Relaxed structures from a DFT study of these cases:
- tetrakis(dimethylamido)hafnium adsorbed on a full inhibitor layer of methoxytrimethylsilane (bound by SiMe3(OMe) + H* → SiC3H9* + CH4O; 2.5 per nm²) on amorphous HfO2 with 6.7 OH per nm²
- the reaction Hf(NMe2)4 → HfC8H24N4(H)* (in which the surface's O-H bond parts, with what it took from the surface in brackets; Hf(NMe2)4 = tetrakis(dimethylamido)hafnium) at a full inhibitor layer of methoxytrimethylsilane (bound by SiMe3(OMe) + H* → SiC3H9* + CH4O; 2.5 per nm²) on amorphous HfO2 with 6.7 OH per nm²
- the reaction O-H* + Hf(NMe2)4 → O-Hf(NMe2)3* + HNMe2 (Hf(NMe2)4 = tetrakis(dimethylamido)hafnium) at a full inhibitor layer of methoxytrimethylsilane (bound by SiMe3(OMe) + H* → SiC3H9* + CH4O; 2.5 per nm²) on amorphous HfO2 with 6.7 OH per nm²
- the reaction O-[C3H9Si]* + Hf(NMe2)4 → O-Hf(NMe2)3* + [C3H9Si]NMe2 (Hf(NMe2)4 = tetrakis(dimethylamido)hafnium) at a full inhibitor layer of methoxytrimethylsilane (bound by SiMe3(OMe) + H* → SiC3H9* + CH4O; 2.5 per nm²) on amorphous HfO2 with 6.7 OH per nm²
- tetrakis(dimethylamido)hafnium adsorbed on a full inhibitor layer of methoxytrimethylsilane (bound by SiMe3(OMe) + H* → SiC3H9* + CH4O; 2.5 per nm²), less one molecule per cell, on amorphous HfO2 with 6.7 OH per nm²
- the reaction O-H* + Hf(NMe2)4 → O-Hf(NMe2)3* + HNMe2 (Hf(NMe2)4 = tetrakis(dimethylamido)hafnium) at a full inhibitor layer of methoxytrimethylsilane (bound by SiMe3(OMe) + H* → SiC3H9* + CH4O; 2.5 per nm²), less one molecule per cell, on amorphous HfO2 with 6.7 OH per nm²
- the reaction Hf(NMe2)4 → HfC8H24N4(H)* (in which the surface's O-H bond parts, with what it took from the surface in brackets; Hf(NMe2)4 = tetrakis(dimethylamido)hafnium) at a full inhibitor layer of methoxytrimethylsilane (bound by SiMe3(OMe) + H* → SiC3H9* + CH4O; 2.5 per nm²), less one molecule per cell, on amorphous HfO2 with 6.7 OH per nm²
- the reaction O-[C3H9Si]* + Hf(NMe2)4 → O-Hf(NMe2)3* + [C3H9Si]NMe2 (Hf(NMe2)4 = tetrakis(dimethylamido)hafnium) at a full inhibitor layer of methoxytrimethylsilane (bound by SiMe3(OMe) + H* → SiC3H9* + CH4O; 2.5 per nm²), less one molecule per cell, on amorphous HfO2 with 6.7 OH per nm²

They can include metastable forms and reference structures, such as a clean host or a free molecule. Learned potentials proposed many of the starting structures, and made any amorphous part.

A slab (C17H62Hf29N4O63Si3), relaxed in r2SCAN+rVV10 with the first 49 atoms held:
178
Lattice="11.0452 0 0 -0.3012 10.8186 0 0 0 32.5" pbc="T T F"
H 3.936 6.808 6
O 4.147 7.473 6.655
H 0.503 1.544 7.021
H 2.618 3.776 7.005
O 1.034 0.885 7.479
O 1.971 3.436 7.627
H 6.892 8.544 7.691
O 1.544 9.102 7.869
O 9.528 8.735 8.066
Hf 3.057 7.979 8.209
H 4.377 10.627 8.22
O 2.018 6.307 8.3
O 4.565 9.685 8.312
O 6.901 8.257 8.61
Hf -0.088 9.996 8.559
O 10.165 4.413 8.75
Hf 2.333 1.742 8.914
O 4.261 1.958 8.916
Hf 1.026 4.792 8.981
H 6.879 6.044 8.958
O 9.872 0.572 9.287
O 6.962 5.309 9.578
O 7.571 2.533 9.751
Hf 8.725 8.243 9.782
O 1.72 0.124 9.932
Hf 5.617 9.168 10.042
O 1.548 3.061 10.13
Hf 8.717 4.309 10.109
O 3.958 7.954 10.117
Hf 5.618 2.347 10.356
O 9.403 6.454 10.389
O 10.53 9.066 10.431
O 5.564 0.263 10.567
Hf 8.797 1.012 10.78
O 7.66 9.826 10.836
O 0.983 5.385 10.872
O 5.046 4.194 10.951
O 6.887 7.56 10.973
O 9.74 2.813 11.216
Hf 6.206 5.764 11.69
O 1.466 8.172 11.661
Hf 0.733 10.249 11.7
Hf -0.152 6.857 11.828
Hf 0.517 3.438 11.92
O 7.726 4.499 11.956
O 4.279 2.079 12.061
O 6.846 1.814 12.203
Hf 3.387 7.977 12.179
O 5.192 9.052 12.168
O 9.966 0.186 12.262
O 4.171 6.123 12.346
O 0.999 1.494 12.352
Hf 5.184 0.309 12.644
O 10.282 5.044 12.593
O 2.782 10.192 12.571
Hf 4.033 3.953 12.81
O 9.401 8.106 12.807
Hf 7.375 8.681 12.758
O 2.063 4.019 13.157
O 6.743 6.883 13.473
O 6.721 10.459 13.487
Hf 7.475 3.155 13.58
O 5.8 4.324 13.597
O 0.439 9.912 13.731
O 0.393 6.873 13.916
Hf 10.776 1.071 13.991
O -0.065 3.159 14.202
O 2.993 8.098 14.249
O 8.844 1.752 14.321
O 4.503 0.002 14.551
Hf 10.237 5.152 14.578
O 3.846 2.789 14.808
O 8.29 4.7 14.846
Hf 10.14 8.614 14.751
Hf 2.251 10.074 14.752
O 6.456 1.877 14.892
H 5.718 4.929 14.943
O 7.91 8.75 14.89
O 1.539 1.234 15.089
Hf 1.862 3.343 15.111
Hf 7.877 0.164 15.161
O 3.197 5.222 15.168
Hf 7.468 6.661 15.396
Hf 1.892 6.82 15.385
O 9.598 10.532 15.376
O 9.501 6.839 15.605
O 0.749 5.03 15.827
Hf 4.825 1.46 15.912
O 5.822 5.368 15.864
O 0.979 8.643 15.868
O 3.087 10.802 16.676
O 6.618 0.292 16.836
Hf 4.172 4.872 16.937
O 2.564 3.416 17.174
O 2.908 6.606 17.233
O 6.974 7.338 17.189
H 0.095 1.562 17.262
H 2.757 0.128 17.386
O 5.135 2.976 17.391
H 10.46 3.187 17.505
H 6.026 3.09 17.737
H 6.371 6.84 17.754
H 9.14 10.566 17.825
H 8.277 9.009 17.878
C 0.002 2.391 17.972
H 2.946 7.133 18.034
H 9.955 7.927 18.037
H 0.131 6.666 18.091
C 8.396 9.978 18.37
Si 6.737 10.802 18.419
Si 1.685 2.987 18.523
H 5.306 8.834 18.606
O 4.923 5.535 18.665
C 10.371 7.141 18.673
H 10.483 2.019 18.833
H 7.827 2.314 18.837
H 9.581 6.399 18.82
H 1.628 8.4 19.129
H 0.304 9.565 19.139
H 2.232 0.607 19.165
H 1.049 5.292 19.197
C 5.414 9.754 19.185
H 4.451 10.271 19.185
C 7.192 1.592 19.361
H 3.633 1.68 19.367
H 8.802 9.796 19.368
C 2.546 1.611 19.463
H 6.225 2.054 19.567
C 1.595 4.463 19.65
C 0.756 8.74 19.712
H 9.79 4.34 19.886
H 2.601 4.819 19.875
H 7.662 5.84 19.926
H 7.085 7.503 19.876
N -0.198 7.675 19.934
Si 5.23 5.862 20.242
H 5.657 9.491 20.217
H 7.669 1.4 20.328
H 3.873 7.957 20.28
C 6.962 6.545 20.384
H 2.306 1.696 20.528
H 1.118 4.213 20.602
H 1.132 9.142 20.658
H 8.37 3.803 20.799
C 9.449 4.006 20.868
C 3.991 7.085 20.925
H 9.939 3.04 21.076
H 5.97 3.627 21.061
H 4.211 3.753 21.136
H 3 6.655 21.095
H 8.323 9.174 21.198
C 5.143 4.304 21.279
H 7.25 6.666 21.433
Hf 10.425 6.9 21.776
N 9.739 4.981 21.887
H 4.352 7.454 21.891
H 5.209 4.564 22.34
C 8.323 9.195 22.288
H 7.283 9.037 22.619
H 8.61 10.21 22.611
N 9.213 8.19 22.82
N 1.018 6.922 22.981
H 8.129 4.412 23.148
H 2.588 8.343 23.146
H 0.953 9.022 23.07
C 9.22 4.556 23.174
H 1.273 4.858 23.23
H 2.774 5.792 23.333
H 9.671 3.605 23.495
C 1.545 8.186 23.455
C 1.702 5.798 23.581
H 9.438 5.296 23.95
C 9.175 8.193 24.268
H 1.513 8.245 24.554
H 1.627 5.819 24.68
H 9.896 7.484 24.681
H 8.178 7.929 24.654
H 9.424 9.186 24.674

A slab (C17H62Hf29N4O63Si3), relaxed in r2SCAN+rVV10 with the first 49 atoms held:
178
Lattice="11.0452 0 0 -0.3012 10.8186 0 0 0 32.5" pbc="T T F"
H 3.936 6.808 6
O 4.147 7.473 6.655
H 0.503 1.544 7.021
H 2.618 3.776 7.005
O 1.034 0.885 7.479
O 1.971 3.436 7.627
H 6.892 8.544 7.691
O 1.544 9.102 7.869
O 9.528 8.735 8.066
Hf 3.057 7.979 8.209
H 4.377 10.627 8.22
O 2.018 6.307 8.3
O 4.565 9.685 8.312
O 6.901 8.257 8.61
Hf -0.088 9.996 8.559
O 10.165 4.413 8.75
Hf 2.333 1.742 8.914
O 4.261 1.958 8.916
Hf 1.026 4.792 8.981
H 6.879 6.044 8.958
O 9.872 0.572 9.287
O 6.962 5.309 9.578
O 7.571 2.533 9.751
Hf 8.725 8.243 9.782
O 1.72 0.124 9.932
Hf 5.617 9.168 10.042
O 1.548 3.061 10.13
Hf 8.717 4.309 10.109
O 3.958 7.954 10.117
Hf 5.618 2.347 10.356
O 9.403 6.454 10.389
O 10.53 9.066 10.431
O 5.564 0.263 10.567
Hf 8.797 1.012 10.78
O 7.66 9.826 10.836
O 0.983 5.385 10.872
O 5.046 4.194 10.951
O 6.887 7.56 10.973
O 9.74 2.813 11.216
Hf 6.206 5.764 11.69
O 1.466 8.172 11.661
Hf 0.733 10.249 11.7
Hf -0.152 6.857 11.828
Hf 0.517 3.438 11.92
O 7.726 4.499 11.956
O 4.279 2.079 12.061
O 6.846 1.814 12.203
Hf 3.387 7.977 12.179
O 5.192 9.052 12.168
O 9.961 0.188 12.265
O 0.996 1.493 12.349
O 4.173 6.124 12.345
Hf 5.188 0.31 12.647
O 10.281 5.044 12.593
O 2.783 10.193 12.571
Hf 4.036 3.953 12.811
O 9.4 8.106 12.808
Hf 7.375 8.679 12.76
O 2.065 4.022 13.15
O 6.746 6.882 13.477
O 6.723 10.459 13.488
Hf 7.474 3.156 13.582
O 5.801 4.325 13.603
O 0.436 9.91 13.729
O 0.39 6.872 13.915
Hf 10.775 1.069 13.991
O -0.065 3.159 14.198
O 2.993 8.096 14.245
O 8.844 1.754 14.331
Hf 10.235 5.154 14.579
O 4.206 10.81 14.556
Hf 2.251 10.072 14.745
O 3.847 2.779 14.794
O 8.288 4.705 14.845
Hf 10.139 8.612 14.754
O 6.451 1.871 14.889
O 7.909 8.75 14.894
H 5.723 4.933 14.952
O 1.547 1.232 15.07
Hf 1.865 3.343 15.099
Hf 7.878 0.163 15.165
O 3.2 5.218 15.161
Hf 7.47 6.668 15.405
Hf 1.893 6.817 15.378
O 9.598 10.53 15.38
O 9.503 6.841 15.616
O 0.75 5.028 15.824
Hf 4.821 1.461 15.909
O 5.823 5.377 15.872
O 0.979 8.639 15.862
O 3.066 10.8 16.678
O 6.636 0.298 16.849
Hf 4.17 4.878 16.937
O 2.568 3.429 17.15
O 2.925 6.626 17.215
O 6.966 7.355 17.195
H 10.559 2.641 17.25
H 2.698 0.114 17.356
H 0.379 1.105 17.365
O 5.138 2.981 17.374
H 6.023 3.091 17.735
H 6.38 6.848 17.769
C 0.151 2.029 17.9
H 9.166 10.574 17.917
H 2.971 7.167 18.008
H 8.335 9.002 17.985
Si 7.05 0.001 18.438
C 8.409 9.991 18.448
Si 1.665 2.963 18.47
H 0.259 9.453 18.478
H 5.301 8.865 18.61
H 0.527 5.115 18.705
O 4.857 5.503 18.707
H 10.6 1.772 18.782
H 1.437 8.198 18.81
H 7.82 2.348 18.862
H 3.229 1.097 19.006
C 0.959 9.09 19.244
C 5.416 9.778 19.197
H 4.459 10.305 19.203
C 7.18 1.621 19.374
C 1.117 4.487 19.377
H 1.734 9.846 19.399
H 8.765 9.865 19.474
C 2.728 1.892 19.561
H 6.202 2.072 19.552
H 9.673 7.853 19.562
H 1.969 5.076 19.725
H 7.01 7.437 19.845
H 3.518 2.489 20.021
H -0.121 6.734 20.121
H 0.505 4.237 20.248
H 3.751 8.079 20.172
H 5.655 9.505 20.228
H 7.517 5.828 20.342
Si 5.051 5.93 20.277
H 2.143 1.422 20.358
H 7.632 1.439 20.354
C 10.411 7.676 20.354
C 6.775 6.612 20.52
N 0.304 8.781 20.49
H 2.739 6.758 20.762
C 3.748 7.178 20.787
H 5.491 3.622 21.131
H 9.848 7.525 21.286
H 9.73 0.28 21.419
C 4.851 4.459 21.417
H 3.818 4.106 21.451
H 6.911 6.966 21.546
H 3.92 0.646 21.776
H 3.924 7.491 21.822
H 7.984 10.203 21.919
H 3.317 9.751 22.081
H 0.702 6.227 22.345
C 8.874 10.739 22.293
H 5.126 4.747 22.436
Hf 0.51 9.392 22.417
H 2.163 2.309 22.516
C 3.146 10.76 22.475
N 2.026 0.198 22.626
H 8.817 0.805 22.843
N 9.709 9.894 23.12
C 1.767 1.514 23.167
H 2.216 6.021 23.236
H 0.693 1.674 23.284
C 1.199 6.44 23.294
H 3.982 0.017 23.434
N 1.219 7.861 23.559
H 8.111 8.828 24.008
H 0.667 5.889 24.085
H 2.238 1.648 24.153
C 9.002 9.414 24.286
H 2.957 7.818 24.776
C 1.911 8.164 24.796
H 9.649 8.774 24.887
H 8.655 10.243 24.921
H 1.924 9.243 24.981
H 1.427 7.684 25.66

A slab (C9H38Hf28O63Si3), relaxed in r2SCAN+rVV10 with the first 49 atoms held:
141
Lattice="11.0452 0 0 -0.3012 10.8186 0 0 0 30" pbc="T T F"
H 3.936 6.808 6
O 4.147 7.473 6.655
H 0.503 1.544 7.021
H 2.618 3.776 7.005
O 1.034 0.885 7.479
O 1.971 3.436 7.627
H 6.892 8.544 7.691
O 1.544 9.102 7.87
O 9.528 8.735 8.066
Hf 3.057 7.979 8.209
H 4.377 10.627 8.22
O 2.018 6.307 8.3
O 4.565 9.685 8.312
O 6.901 8.257 8.61
Hf -0.088 9.996 8.559
O 10.165 4.413 8.75
Hf 2.333 1.742 8.914
O 4.261 1.958 8.916
Hf 1.026 4.792 8.981
H 6.879 6.044 8.958
O 9.872 0.572 9.287
O 6.962 5.309 9.578
O 7.571 2.533 9.751
Hf 8.725 8.243 9.782
O 1.72 0.124 9.932
Hf 5.617 9.168 10.042
O 1.548 3.061 10.13
Hf 8.717 4.309 10.109
O 3.958 7.954 10.117
Hf 5.618 2.347 10.356
O 9.403 6.454 10.389
O 10.53 9.066 10.431
O 5.564 0.263 10.567
Hf 8.797 1.012 10.78
O 7.66 9.826 10.836
O 0.983 5.385 10.872
O 5.046 4.194 10.951
O 6.887 7.56 10.973
O 9.74 2.813 11.216
Hf 6.206 5.764 11.69
O 1.466 8.172 11.661
Hf 0.733 10.249 11.7
Hf -0.152 6.857 11.828
Hf 0.517 3.438 11.92
O 7.726 4.499 11.956
O 4.279 2.079 12.061
O 6.846 1.814 12.203
Hf 3.387 7.977 12.179
O 5.192 9.052 12.168
O 9.964 0.182 12.262
O 4.171 6.123 12.346
O 0.995 1.492 12.351
Hf 5.179 0.304 12.641
O 10.285 5.045 12.592
O 2.783 10.194 12.566
Hf 4.035 3.958 12.807
O 9.401 8.102 12.806
Hf 7.376 8.685 12.76
O 2.067 4.004 13.152
O 6.738 6.885 13.469
O 6.712 10.459 13.498
Hf 7.486 3.148 13.582
O 5.806 4.312 13.585
O 0.437 9.914 13.733
O 0.395 6.879 13.915
Hf 10.774 1.068 13.992
O -0.067 3.162 14.202
O 3 8.109 14.248
O 8.848 1.741 14.311
O 4.495 0.02 14.548
Hf 10.244 5.157 14.576
O 8.299 4.697 14.833
Hf 10.14 8.612 14.756
Hf 2.246 10.085 14.755
O 6.486 1.887 14.939
O 3.861 2.807 14.853
H 5.736 4.904 14.91
O 7.92 8.75 14.881
O 1.54 1.24 15.08
Hf 1.861 3.344 15.109
O 3.206 5.232 15.131
Hf 7.882 0.157 15.173
Hf 7.47 6.65 15.385
Hf 1.902 6.826 15.383
O 9.601 10.531 15.395
O 9.503 6.839 15.616
O 0.761 5.046 15.815
O 5.837 5.334 15.837
Hf 4.841 1.452 15.927
O 0.987 8.645 15.869
O 3.376 0.007 16.675
O 6.601 0.208 16.834
Hf 4.181 4.851 16.894
O 6.938 7.34 17.149
H 10.913 1.793 17.194
O 2.518 3.459 17.168
O 2.949 6.595 17.218
H 2.751 0.159 17.389
O 5.082 2.942 17.445
H 10.328 3.462 17.432
H 6.243 6.917 17.671
H 4.782 8.711 17.676
H 5.955 3.023 17.844
C 10.875 2.637 17.892
H 8.41 8.904 17.925
H 3.079 7.143 17.996
H 7.605 3.678 18.323
Si 6.445 10.38 18.372
H 8.899 10.564 18.355
Si 1.536 3.134 18.474
H 8.186 5.317 18.521
O 5.038 5.593 18.565
C 5.031 9.188 18.624
C 8.191 9.756 18.568
H 10.296 2.304 18.76
C 7.678 4.499 19.042
H 0.975 5.473 18.991
H 4.151 9.734 18.974
H 1.832 0.733 19.096
H 3.336 1.642 19.349
C 2.248 1.688 19.433
H 5.266 8.412 19.351
H 5.581 1.427 19.548
C 1.45 4.657 19.541
C 6.547 0.928 19.631
H 7.33 1.687 19.565
H 8.365 9.445 19.603
H 8.34 4.158 19.844
H 2.445 4.99 19.849
Si 6.081 5.188 19.765
H 7.17 7.389 20.138
H 4.688 3.221 20.397
H 0.866 4.468 20.446
H 2.004 1.77 20.495
H 6.598 0.498 20.636
C 6.618 6.678 20.756
C 5.226 4.005 20.932
H 5.774 7.197 21.217
H 4.496 4.549 21.538
H 5.928 3.52 21.614
H 7.283 6.353 21.562

A slab (C9H38Hf28O63Si3), relaxed in r2SCAN+rVV10 with the first 49 atoms held:
141
Lattice="11.0452 0 0 -0.3012 10.8186 0 0 0 30" pbc="T T F"
H 3.936 6.808 6
O 4.147 7.473 6.655
H 0.503 1.544 7.021
H 2.618 3.776 7.005
O 1.034 0.885 7.479
O 1.971 3.436 7.627
H 6.892 8.544 7.691
O 1.544 9.102 7.87
O 9.528 8.735 8.066
Hf 3.057 7.979 8.209
H 4.377 10.627 8.22
O 2.018 6.307 8.3
O 4.565 9.685 8.312
O 6.901 8.257 8.61
Hf -0.088 9.996 8.559
O 10.165 4.413 8.75
Hf 2.333 1.742 8.914
O 4.261 1.958 8.916
Hf 1.026 4.792 8.981
H 6.879 6.044 8.958
O 9.872 0.572 9.287
O 6.962 5.309 9.578
O 7.571 2.533 9.751
Hf 8.725 8.243 9.782
O 1.72 0.124 9.932
Hf 5.617 9.168 10.042
O 1.548 3.061 10.13
Hf 8.717 4.309 10.109
O 3.958 7.954 10.117
Hf 5.618 2.347 10.356
O 9.403 6.454 10.389
O 10.53 9.066 10.431
O 5.564 0.263 10.567
Hf 8.797 1.012 10.78
O 7.66 9.826 10.836
O 0.983 5.385 10.872
O 5.046 4.194 10.951
O 6.887 7.56 10.973
O 9.74 2.813 11.216
Hf 6.206 5.764 11.69
O 1.466 8.172 11.661
Hf 0.733 10.249 11.7
Hf -0.152 6.857 11.828
Hf 0.517 3.438 11.92
O 7.726 4.499 11.956
O 4.279 2.079 12.061
O 6.846 1.814 12.203
Hf 3.387 7.977 12.179
O 5.192 9.052 12.168
O 9.965 0.183 12.262
O 0.997 1.493 12.35
O 4.173 6.122 12.346
Hf 5.183 0.306 12.645
O 10.283 5.044 12.592
O 2.784 10.194 12.571
Hf 4.038 3.955 12.809
O 9.401 8.105 12.805
Hf 7.376 8.682 12.758
O 2.068 4.012 13.151
O 6.74 6.884 13.475
O 6.719 10.459 13.486
Hf 7.481 3.151 13.581
O 5.803 4.317 13.6
O 0.44 9.911 13.732
O 0.388 6.877 13.915
Hf 10.778 1.069 13.99
O -0.064 3.161 14.198
O 2.995 8.102 14.245
O 8.851 1.748 14.315
O 4.506 0.003 14.557
Hf 10.235 5.157 14.577
O 3.855 2.79 14.833
O 8.289 4.7 14.842
Hf 10.14 8.611 14.755
Hf 2.252 10.078 14.754
O 6.472 1.875 14.912
O 7.916 8.752 14.883
H 5.731 4.904 14.951
O 1.546 1.235 15.078
Hf 1.863 3.343 15.105
Hf 7.889 0.156 15.161
O 3.201 5.223 15.152
Hf 7.46 6.661 15.396
Hf 1.894 6.821 15.376
O 9.605 10.531 15.387
O 9.495 6.84 15.614
O 0.75 5.035 15.819
Hf 4.839 1.457 15.921
O 5.831 5.344 15.873
O 0.983 8.641 15.867
O 3.083 10.817 16.685
O 6.668 0.255 16.85
Hf 4.165 4.864 16.926
O 2.533 3.443 17.166
O 2.913 6.612 17.215
O 6.908 7.377 17.155
H 0.116 1.417 17.269
H 10.397 3.021 17.265
H 2.743 0.162 17.383
O 5.111 2.961 17.415
H 6.331 6.867 17.734
H 5.983 3.074 17.805
C -0.048 2.324 17.858
H 2.95 7.141 18.015
H 8.353 8.895 18.003
H 9.198 10.462 18.049
Si 6.754 10.724 18.434
Si 1.55 3.083 18.461
C 8.402 9.865 18.502
H 5.225 8.82 18.566
H 10.398 2.043 18.731
H 0.672 5.362 18.749
O 4.882 5.527 18.669
H 7.825 2.249 18.844
H 4.433 10.295 19.141
C 5.367 9.726 19.158
H 2.218 0.809 19.27
C 7.203 1.521 19.376
C 1.193 4.65 19.394
H 3.514 1.988 19.52
H 8.681 9.691 19.546
C 2.432 1.843 19.554
H 6.225 1.967 19.569
H 2.113 5.124 19.741
H 7.042 7.445 19.883
H 7.629 5.8 20.074
H 5.57 9.442 20.193
H 7.674 1.35 20.348
H 0.569 4.455 20.27
Si 5.164 5.838 20.252
H 3.7 7.878 20.251
C 6.892 6.52 20.441
H 2.113 1.948 20.595
C 3.896 7.044 20.928
H 5.811 3.554 21.017
H 4.061 3.779 21.11
H 2.945 6.553 21.146
C 5.024 4.271 21.262
H 7.117 6.717 21.493
H 4.254 7.477 21.866
H 5.111 4.5 22.328

A slab (C9H38Hf28O63Si3), relaxed in r2SCAN+rVV10 with the first 49 atoms held:
141
Lattice="11.0452 0 0 -0.3012 10.8186 0 0 0 30" pbc="T T F"
H 3.936 6.808 6
O 4.147 7.473 6.655
H 0.503 1.544 7.021
H 2.618 3.776 7.005
O 1.034 0.885 7.479
O 1.971 3.436 7.627
H 6.892 8.544 7.691
O 1.544 9.102 7.87
O 9.528 8.735 8.066
Hf 3.057 7.979 8.209
H 4.377 10.627 8.22
O 2.018 6.307 8.3
O 4.565 9.685 8.312
O 6.901 8.257 8.61
Hf -0.088 9.996 8.559
O 10.165 4.413 8.75
Hf 2.333 1.742 8.914
O 4.261 1.958 8.916
Hf 1.026 4.792 8.981
H 6.879 6.044 8.958
O 9.872 0.572 9.287
O 6.962 5.309 9.578
O 7.571 2.533 9.751
Hf 8.725 8.243 9.782
O 1.72 0.124 9.932
Hf 5.617 9.168 10.042
O 1.548 3.061 10.13
Hf 8.717 4.309 10.109
O 3.958 7.954 10.117
Hf 5.618 2.347 10.356
O 9.403 6.454 10.389
O 10.53 9.066 10.431
O 5.564 0.263 10.567
Hf 8.797 1.012 10.78
O 7.66 9.826 10.836
O 0.983 5.385 10.872
O 5.046 4.194 10.951
O 6.887 7.56 10.973
O 9.74 2.813 11.216
Hf 6.206 5.764 11.69
O 1.466 8.172 11.661
Hf 0.733 10.249 11.7
Hf -0.152 6.857 11.828
Hf 0.517 3.438 11.92
O 7.726 4.499 11.956
O 4.279 2.079 12.061
O 6.846 1.814 12.203
Hf 3.387 7.977 12.179
O 5.192 9.052 12.168
O 9.961 0.182 12.264
O 4.172 6.122 12.346
O 0.994 1.492 12.351
Hf 5.176 0.304 12.643
O 10.287 5.045 12.596
O 2.785 10.194 12.568
Hf 4.037 3.958 12.809
O 9.403 8.103 12.799
Hf 7.379 8.695 12.753
O 2.068 4.002 13.155
O 6.738 6.891 13.469
O 6.708 10.463 13.494
Hf 7.489 3.145 13.582
O 5.808 4.31 13.588
O 0.439 9.914 13.733
O 0.383 6.883 13.921
Hf 10.777 1.069 13.994
O -0.067 3.162 14.206
O 2.995 8.108 14.244
O 8.849 1.739 14.312
O 4.497 0.021 14.555
Hf 10.236 5.16 14.581
O 8.295 4.694 14.83
Hf 10.137 8.611 14.753
Hf 2.248 10.082 14.758
O 6.483 1.886 14.939
O 3.863 2.803 14.854
H 5.762 4.865 14.926
O 7.933 8.763 14.861
O 1.544 1.241 15.083
Hf 1.862 3.343 15.11
O 3.213 5.236 15.131
Hf 7.889 0.149 15.169
Hf 7.444 6.662 15.373
Hf 1.898 6.827 15.381
O 9.609 10.533 15.398
O 9.48 6.842 15.624
O 0.76 5.043 15.817
Hf 4.844 1.455 15.931
O 5.86 5.302 15.852
O 0.987 8.645 15.87
O 3.375 0.002 16.683
O 6.649 0.216 16.849
Hf 4.181 4.86 16.892
O 6.764 7.477 17.035
O 2.539 3.456 17.168
O 2.926 6.595 17.214
H -0.01 1.638 17.261
H 2.739 0.155 17.386
O 5.105 2.955 17.45
H 10.373 3.286 17.405
H 6.127 7.001 17.584
H 6.004 3.043 17.785
C 10.95 2.511 17.916
H 8.329 8.783 17.945
H 3.035 7.131 18.002
H 7.637 4.112 18.111
H 9.114 10.374 18.114
Si 6.668 10.574 18.425
Si 1.579 3.117 18.487
O 5.008 5.661 18.548
C 8.324 9.72 18.501
H 8.235 5.685 18.593
H 5.069 8.679 18.567
H 10.374 2.199 18.793
H 0.909 5.444 18.927
H 4.301 10.229 18.923
H 7.912 1.97 19.043
C 7.723 4.791 18.965
C 5.203 9.632 19.078
H 1.985 0.764 19.238
H 3.469 1.729 19.327
C 7.16 1.298 19.464
C 2.389 1.751 19.486
C 1.405 4.663 19.508
H 8.575 9.502 19.543
H 6.229 1.852 19.585
H 8.378 4.316 19.7
Si 6.094 5.337 19.735
H 2.377 5.046 19.831
H 6.953 7.63 20.118
H 5.303 9.447 20.149
H 4.846 3.266 20.359
H 0.809 4.471 20.404
H 7.5 1.024 20.468
H 2.218 1.895 20.556
C 6.492 6.858 20.737
C 5.336 4.08 20.895
H 5.601 7.28 21.207
H 4.574 4.571 21.507
H 7.198 6.601 21.532
H 6.072 3.642 21.574
